Relaxed structures from a DFT study of Sb on W's site at the 1/2⟨111⟩ 71° mixed dislocation in W (Im-3m)

They can include metastable forms and reference structures, such as a clean host or a free molecule. Learned potentials proposed many of the starting structures, and made any amorphous part.

The defect in the dipole's cell (SbW608), relaxed in PBEsol with the first 423 atoms held:
609
Lattice="37.532 0 -0.4553 1.2473 31.2353 0.4388 0 0 8.1959" pbc="T T T"
W 36.922 8.81 -0.157
W 33.022 10.916 -0.154
W 36.726 13.341 -0.213
W 33.29 2.059 -0.055
W 29.279 4.149 -0.1
W 21.42 4.219 -0.142
W 37.208 4.397 -0.07
W 25.363 6.362 -0.116
W 33.159 6.452 -0.11
W 17.566 6.561 -0.118
W 29.231 8.595 -0.12
W 21.526 8.669 -0.101
W 25.385 10.83 -0.106
W 17.797 11.057 -0.054
W 29.192 13.066 -0.135
W 21.614 13.177 -0.065
W 37.399 0.061 0.01
W 13.908 8.953 -0.039
W 6.756 9.249 0.12
W 10.371 11.446 0.058
W 6.653 13.708 0.131
W 2.994 11.273 0.212
W 3.523 6.744 0.343
W 3.838 2.419 0.469
W 7.911 0.322 0.568
W 7.907 4.784 0.565
W 15.943 0.062 0.672
W 11.978 2.424 0.666
W 35.546 11.012 0.735
W 35.432 15.554 0.689
W 24.043 4.155 0.781
W 31.907 4.207 0.823
W 16.131 4.413 0.751
W 27.957 6.356 0.797
W 20.171 6.474 0.792
W 35.771 6.537 0.798
W 12.288 6.76 0.789
W 24.091 8.611 0.802
W 31.803 8.641 0.783
W 16.423 8.842 0.838
W 27.934 10.818 0.79
W 20.313 10.959 0.836
W 24.13 13.098 0.822
W 31.718 13.124 0.751
W 35.968 2.169 0.872
W 12.826 11.303 0.92
W 16.62 13.393 0.892
W 16.709 17.959 0.935
W 9.076 9.259 1.008
W 9.16 13.718 0.997
W 12.926 15.843 0.955
W 9.161 18.182 1.005
W 5.337 20.39 1.029
W 12.977 20.359 0.983
W 1.452 22.523 1.033
W 9.16 22.655 1.008
W 13.052 24.835 1.013
W 5.264 24.85 1.003
W 1.271 26.945 0.972
W 9.16 27.111 1.008
W 5.193 29.272 0.968
W 13.122 29.267 1.047
W 5.451 11.428 1.072
W 1.678 13.475 1.123
W 5.385 15.907 1.051
W 1.591 18.018 1.079
W 1.912 8.925 1.174
W 2.36 4.516 1.311
W 6.277 6.861 1.318
W 2.561 0.18 1.399
W 6.558 2.53 1.437
W 37.383 29.07 1.386
W 10.575 0.283 1.526
W 37.806 20.226 1.523
W 37.581 24.701 1.46
W 14.682 2.297 1.61
W 10.719 4.663 1.593
W 34.229 13.221 1.635
W 37.92 15.684 1.569
W 26.66 4.128 1.707
W 18.784 4.309 1.671
W 34.549 4.293 1.742
W 22.768 6.404 1.702
W 30.556 6.389 1.712
W 14.949 6.658 1.708
W 26.66 8.584 1.707
W 18.968 8.748 1.732
W 34.368 8.715 1.682
W 30.483 10.849 1.685
W 22.843 10.88 1.731
W 26.659 13.057 1.709
W 11.452 9.096 1.848
W 15.3 11.17 1.795
W 19.111 13.28 1.779
W 15.421 15.735 1.838
W 7.911 11.514 1.931
W 11.654 13.638 1.864
W 7.902 15.95 1.929
W 11.69 18.141 1.892
W 15.507 20.279 1.878
W 7.886 20.421 1.924
W 4.017 22.598 1.932
W 11.729 22.629 1.912
W 15.649 24.765 1.923
W 7.863 24.883 1.917
W 3.912 27.032 1.891
W 11.777 27.084 1.933
W 7.839 29.327 1.903
W 4.376 9.074 2.019
W 4.16 13.613 1.998
W 4.102 18.114 1.963
W 15.78 29.173 1.978
W 0.517 11.131 2.072
W 0.861 6.637 2.158
W 35.952 31.177 2.249
W 5.245 0.282 2.342
W 1.129 2.289 2.257
W 5.096 4.655 2.27
W 9.261 2.533 2.429
W 13.256 0.18 2.469
W 17.369 2.176 2.541
W 9.531 6.867 2.54
W 36.726 13.341 2.519
W 32.94 15.429 2.542
W 36.627 17.897 2.471
W 29.279 4.149 2.632
W 21.42 4.219 2.59
W 13.451 4.529 2.555
W 25.363 6.362 2.616
W 33.159 6.452 2.622
W 17.566 6.561 2.614
W 29.231 8.595 2.612
W 21.526 8.669 2.631
W 36.922 8.81 2.575
W 25.385 10.83 2.626
W 33.022 10.916 2.578
W 29.192 13.066 2.597
W 37.399 0.061 2.742
W 33.29 2.059 2.677
W 37.208 4.397 2.662
W 13.908 8.953 2.693
W 17.797 11.057 2.678
W 21.614 13.177 2.667
W 14.137 13.515 2.74
W 17.91 15.619 2.723
W 10.371 11.446 2.79
W 10.42 15.925 2.807
W 14.206 18.062 2.78
W 6.628 18.173 2.849
W 10.435 20.409 2.82
W 6.588 22.644 2.835
W 14.294 22.57 2.815
W 2.66 24.786 2.824
W 10.456 24.877 2.831
W 6.541 27.09 2.815
W 2.529 29.18 2.769
W 10.478 29.326 2.844
W 6.756 9.249 2.852
W 2.994 11.273 2.944
W 6.653 13.708 2.863
W 2.88 15.809 2.904
W 2.798 20.323 2.869
W 14.401 27.02 2.856
W 3.523 6.744 3.075
W 3.838 2.419 3.201
W 7.911 0.322 3.3
W 7.907 4.784 3.297
W 15.943 0.062 3.404
W 11.978 2.424 3.398
W 35.432 15.554 3.421
W 24.043 4.155 3.513
W 16.131 4.413 3.483
W 27.957 6.356 3.529
W 20.171 6.474 3.524
W 35.771 6.537 3.53
W 12.288 6.76 3.521
W 24.091 8.611 3.534
W 31.803 8.641 3.515
W 27.934 10.818 3.522
W 35.546 11.012 3.467
W 31.718 13.124 3.483
W 35.968 2.169 3.604
W 31.907 4.207 3.555
W 16.423 8.842 3.57
W 20.313 10.959 3.568
W 24.13 13.098 3.554
W 16.62 13.393 3.624
W 9.076 9.259 3.741
W 12.826 11.303 3.652
W 9.16 13.718 3.729
W 12.926 15.843 3.687
W 16.709 17.959 3.667
W 9.161 18.182 3.737
W 12.977 20.359 3.715
W 9.16 22.655 3.74
W 13.052 24.835 3.745
W 5.264 24.85 3.735
W 1.271 26.945 3.704
W 9.16 27.111 3.74
W 5.193 29.272 3.7
W 5.451 11.428 3.804
W 5.385 15.907 3.783
W 1.591 18.018 3.811
W 5.337 20.39 3.761
W 1.452 22.523 3.765
W 13.122 29.267 3.779
W 1.912 8.925 3.906
W 1.678 13.475 3.855
W 2.36 4.516 4.043
W 6.277 6.861 4.05
W 2.561 0.18 4.131
W 37.383 29.07 4.118
W 6.558 2.53 4.169
W 37.581 24.701 4.192
W 10.576 0.283 4.258
W 14.682 2.297 4.342
W 10.719 4.663 4.325
W 37.92 15.684 4.301
W 37.806 20.226 4.255
W 26.66 4.128 4.439
W 18.784 4.309 4.403
W 22.768 6.404 4.434
W 30.556 6.389 4.444
W 14.949 6.658 4.44
W 26.66 8.584 4.439
W 34.368 8.715 4.414
W 30.483 10.849 4.417
W 26.659 13.057 4.441
W 34.229 13.221 4.367
W 34.549 4.293 4.474
W 18.968 8.748 4.464
W 22.843 10.88 4.463
W 15.3 11.17 4.526
W 19.111 13.28 4.511
W 11.452 9.096 4.58
W 11.655 13.638 4.596
W 15.421 15.735 4.57
W 11.69 18.141 4.624
W 15.507 20.279 4.61
W 11.729 22.629 4.644
W 7.863 24.883 4.649
W 3.912 27.032 4.623
W 7.839 29.327 4.635
W 7.911 11.514 4.663
W 4.16 13.613 4.73
W 7.902 15.95 4.661
W 4.102 18.114 4.695
W 7.886 20.421 4.656
W 4.017 22.598 4.664
W 15.649 24.765 4.655
W 11.777 27.084 4.665
W 15.78 29.173 4.71
W 4.376 9.074 4.751
W 0.517 11.131 4.804
W 0.861 6.637 4.89
W 1.129 2.289 4.989
W 5.096 4.655 5.002
W 35.952 31.177 4.981
W 5.245 0.282 5.074
W 13.256 0.18 5.201
W 9.261 2.533 5.161
W 36.627 17.897 5.203
W 17.369 2.176 5.273
W 21.42 4.219 5.322
W 13.451 4.529 5.287
W 25.363 6.362 5.348
W 17.566 6.561 5.346
W 9.53 6.866 5.272
W 29.231 8.595 5.344
W 36.922 8.81 5.307
W 33.022 10.916 5.31
W 29.192 13.066 5.329
W 36.726 13.341 5.251
W 32.94 15.429 5.274
W 33.29 2.059 5.409
W 29.279 4.149 5.364
W 37.207 4.397 5.394
W 33.159 6.452 5.354
W 21.526 8.669 5.363
W 13.908 8.953 5.425
W 25.385 10.83 5.358
W 17.797 11.057 5.41
W 21.614 13.177 5.399
W 37.399 0.061 5.474
W 10.371 11.446 5.522
W 14.137 13.515 5.472
W 17.91 15.619 5.455
W 10.42 15.925 5.539
W 14.206 18.062 5.511
W 14.294 22.57 5.547
W 6.541 27.09 5.547
W 2.529 29.18 5.501
W 6.756 9.249 5.584
W 6.653 13.708 5.595
W 2.88 15.809 5.636
W 6.628 18.173 5.581
W 2.798 20.323 5.601
W 10.435 20.409 5.552
W 6.588 22.644 5.567
W 2.66 24.786 5.556
W 10.456 24.877 5.563
W 14.401 27.02 5.588
W 10.478 29.326 5.576
W 2.994 11.273 5.676
W 3.523 6.744 5.807
W 3.838 2.419 5.933
W 7.911 0.322 6.032
W 7.907 4.784 6.029
W 15.943 0.062 6.136
W 11.978 2.424 6.13
W 24.043 4.155 6.245
W 16.131 4.413 6.215
W 31.803 8.641 6.246
W 35.546 11.012 6.199
W 31.718 13.124 6.215
W 35.432 15.554 6.153
W 35.968 2.169 6.336
W 31.907 4.207 6.287
W 27.957 6.356 6.261
W 20.171 6.474 6.256
W 35.771 6.537 6.262
W 12.288 6.76 6.253
W 24.091 8.611 6.266
W 16.423 8.842 6.302
W 27.934 10.818 6.254
W 20.313 10.959 6.3
W 24.13 13.098 6.286
W 12.826 11.303 6.384
W 16.62 13.393 6.356
W 12.926 15.843 6.419
W 16.709 17.959 6.399
W 12.977 20.359 6.447
W 1.271 26.945 6.436
W 5.193 29.272 6.432
W 9.076 9.26 6.472
W 5.451 11.428 6.536
W 9.16 13.718 6.46
W 5.385 15.907 6.515
W 1.591 18.018 6.543
W 9.161 18.182 6.469
W 5.337 20.39 6.493
W 1.452 22.523 6.497
W 9.16 22.655 6.472
W 13.052 24.835 6.477
W 5.264 24.85 6.467
W 9.16 27.111 6.472
W 13.122 29.267 6.511
W 1.912 8.925 6.638
W 1.678 13.475 6.587
W 2.36 4.516 6.775
W 6.277 6.861 6.782
W 2.561 0.18 6.863
W 6.558 2.53 6.901
W 37.581 24.701 6.924
W 37.383 29.07 6.85
W 10.575 0.283 6.99
W 37.92 15.684 7.033
W 37.806 20.226 6.987
W 14.682 2.297 7.074
W 18.784 4.309 7.135
W 10.719 4.663 7.057
W 34.368 8.715 7.146
W 30.483 10.849 7.149
W 34.229 13.221 7.099
W 26.66 4.128 7.171
W 34.549 4.293 7.206
W 22.768 6.404 7.166
W 30.556 6.389 7.176
W 14.949 6.658 7.172
W 26.66 8.584 7.171
W 18.968 8.748 7.196
W 22.843 10.88 7.195
W 26.659 13.057 7.173
W 19.111 13.28 7.243
W 11.452 9.096 7.312
W 15.3 11.17 7.259
W 11.654 13.638 7.328
W 15.421 15.735 7.302
W 15.507 20.279 7.342
W 7.911 11.514 7.395
W 7.902 15.95 7.393
W 4.102 18.114 7.427
W 11.69 18.141 7.356
W 7.886 20.421 7.388
W 4.017 22.598 7.396
W 11.729 22.629 7.376
W 15.649 24.765 7.387
W 7.863 24.883 7.381
W 3.912 27.032 7.355
W 11.777 27.084 7.397
W 15.78 29.173 7.442
W 7.839 29.327 7.367
W 4.376 9.074 7.483
W 0.517 11.131 7.536
W 4.16 13.613 7.462
W 0.861 6.637 7.622
W 1.129 2.289 7.721
W 5.096 4.655 7.734
W 35.952 31.177 7.713
W 5.245 0.282 7.806
W 13.256 0.18 7.933
W 9.261 2.532 7.893
W 36.627 17.897 7.935
W 17.369 2.176 8.005
W 13.451 4.529 8.019
W 9.531 6.866 8.004
W 32.94 15.429 8.006
W 14.137 13.515 8.204
W 17.91 15.619 8.187
W 14.206 18.062 8.244
W 2.529 29.18 8.234
W 10.42 15.925 8.271
W 6.628 18.173 8.313
W 2.798 20.323 8.333
W 10.435 20.409 8.284
W 6.588 22.644 8.299
W 14.294 22.57 8.279
W 2.66 24.786 8.288
W 10.456 24.877 8.295
W 14.401 27.02 8.32
W 6.541 27.09 8.279
W 10.478 29.326 8.308
W 2.88 15.809 8.368
W 25.342 1.912 -0.126
Sb 26.572 24.391 0.249
W 22.37 26.699 0.167
W 26.572 28.7 0.304
W 22.569 31.054 0.252
W 30.581 30.966 0.376
W 30.771 26.604 0.459
W 34.699 28.956 0.458
W 35.302 20.107 0.639
W 34.969 24.602 0.556
W 20.041 2.064 0.738
W 31.658 17.631 0.712
W 31.441 22.169 0.678
W 27.98 1.914 0.814
W 27.919 15.289 0.783
W 24.162 17.592 0.845
W 27.898 19.73 0.78
W 20.398 15.499 0.874
W 20.509 20.059 0.917
W 24.31 22.097 0.859
W 16.847 22.491 0.981
W 20.858 24.575 1.014
W 17.037 26.931 1.044
W 21.143 28.937 1.109
W 25.088 26.583 1.167
W 25.249 30.95 1.195
W 29.291 28.729 1.292
W 33.264 31.066 1.318
W 29.657 24.376 1.425
W 33.479 26.73 1.406
W 33.909 22.314 1.533
W 34.14 17.764 1.589
W 30.361 19.819 1.635
W 22.7 1.969 1.67
W 30.628 1.971 1.748
W 30.435 15.334 1.661
W 26.659 17.52 1.711
W 26.708 21.991 1.69
W 22.894 15.391 1.756
W 19.197 17.841 1.82
W 22.984 19.926 1.786
W 19.385 22.393 1.875
W 23.505 24.46 1.934
W 19.689 26.825 1.967
W 19.879 31.176 2.045
W 23.845 28.81 2.06
W 27.97 26.474 2.194
W 27.913 30.916 2.155
W 36.15 26.843 2.33
W 31.997 28.834 2.254
W 36.431 22.427 2.414
W 32.32 24.498 2.37
W 32.82 19.969 2.497
W 25.342 1.911 2.606
W 25.401 15.311 2.636
W 29.165 17.536 2.578
W 25.443 19.783 2.649
W 29.046 22.008 2.579
W 21.678 17.714 2.703
W 18.018 20.18 2.767
W 21.886 22.273 2.755
W 18.25 24.678 2.832
W 22.367 26.701 2.903
W 18.454 29.062 2.907
W 26.298 24.389 3.002
W 26.572 28.701 3.036
W 22.567 31.056 2.984
W 30.582 30.967 3.109
W 30.758 26.602 3.194
W 34.698 28.955 3.19
W 34.969 24.602 3.288
W 31.658 17.631 3.445
W 35.301 20.107 3.371
W 31.436 22.172 3.41
W 27.98 1.915 3.545
W 20.042 2.063 3.47
W 27.919 15.29 3.515
W 27.899 19.735 3.503
W 20.398 15.5 3.606
W 24.161 17.593 3.575
W 20.511 20.06 3.647
W 24.34 22.128 3.583
W 16.848 22.49 3.714
W 20.867 24.576 3.741
W 17.036 26.931 3.776
W 21.143 28.939 3.84
W 25.097 26.579 3.883
W 25.248 30.95 3.928
W 29.275 28.71 4.018
W 33.266 31.067 4.049
W 29.613 24.377 4.147
W 33.475 26.728 4.136
W 34.141 17.764 4.321
W 33.909 22.314 4.264
W 22.701 1.969 4.403
W 30.435 15.333 4.393
W 26.661 17.518 4.443
W 30.359 19.823 4.367
W 26.713 21.955 4.431
W 30.628 1.971 4.48
W 22.893 15.39 4.488
W 22.983 19.921 4.517
W 19.196 17.841 4.553
W 19.382 22.395 4.607
W 23.523 24.467 4.673
W 19.69 26.823 4.699
W 23.853 28.801 4.798
W 19.879 31.175 4.777
W 27.947 26.446 4.905
W 27.915 30.914 4.887
W 31.997 28.835 4.985
W 36.431 22.426 5.146
W 32.324 24.497 5.101
W 36.151 26.843 5.062
W 32.821 19.969 5.228
W 25.343 1.91 5.338
W 29.166 17.535 5.309
W 29.044 22.008 5.318
W 25.401 15.311 5.368
W 21.678 17.712 5.434
W 25.437 19.779 5.378
W 18.018 20.18 5.499
W 21.888 22.272 5.476
W 26.284 24.344 5.633
W 18.249 24.679 5.564
W 22.37 26.705 5.632
W 18.454 29.062 5.639
W 22.569 31.054 5.715
W 26.571 28.701 5.764
W 30.584 30.97 5.837
W 30.766 26.6 5.916
W 34.698 28.955 5.921
W 34.97 24.601 6.019
W 35.302 20.107 6.103
W 31.441 22.167 6.139
W 20.042 2.064 6.203
W 27.919 15.289 6.247
W 31.658 17.631 6.176
W 27.899 19.729 6.238
W 27.981 1.916 6.277
W 20.398 15.5 6.338
W 24.163 17.59 6.307
W 24.318 22.11 6.313
W 20.509 20.058 6.379
W 16.847 22.491 6.446
W 20.871 24.577 6.475
W 17.036 26.931 6.508
W 25.107 26.548 6.612
W 21.143 28.939 6.573
W 29.291 28.728 6.748
W 25.25 30.95 6.661
W 33.266 31.067 6.782
W 29.654 24.369 6.879
W 33.479 26.73 6.869
W 33.91 22.313 6.996
W 22.7 1.968 7.134
W 30.435 15.334 7.125
W 34.141 17.764 7.053
W 30.359 19.822 7.1
W 30.629 1.972 7.213
W 22.893 15.39 7.221
W 26.659 17.52 7.176
W 22.977 19.91 7.249
W 26.691 21.966 7.161
W 19.197 17.84 7.284
W 19.384 22.392 7.337
W 23.493 24.45 7.392
W 19.691 26.825 7.43
W 23.848 28.807 7.523
W 19.88 31.175 7.509
W 28.04 26.534 7.61
W 27.914 30.918 7.619
W 31.999 28.834 7.715
W 32.332 24.496 7.832
W 36.151 26.843 7.794
W 36.431 22.427 7.878
W 29.164 17.535 8.041
W 32.821 19.968 7.961
W 29.056 21.987 8.037
W 25.401 15.311 8.1
W 25.438 19.78 8.107
W 21.679 17.714 8.168
W 18.018 20.18 8.231
W 21.881 22.267 8.21
W 18.252 24.678 8.294
W 18.454 29.063 8.371
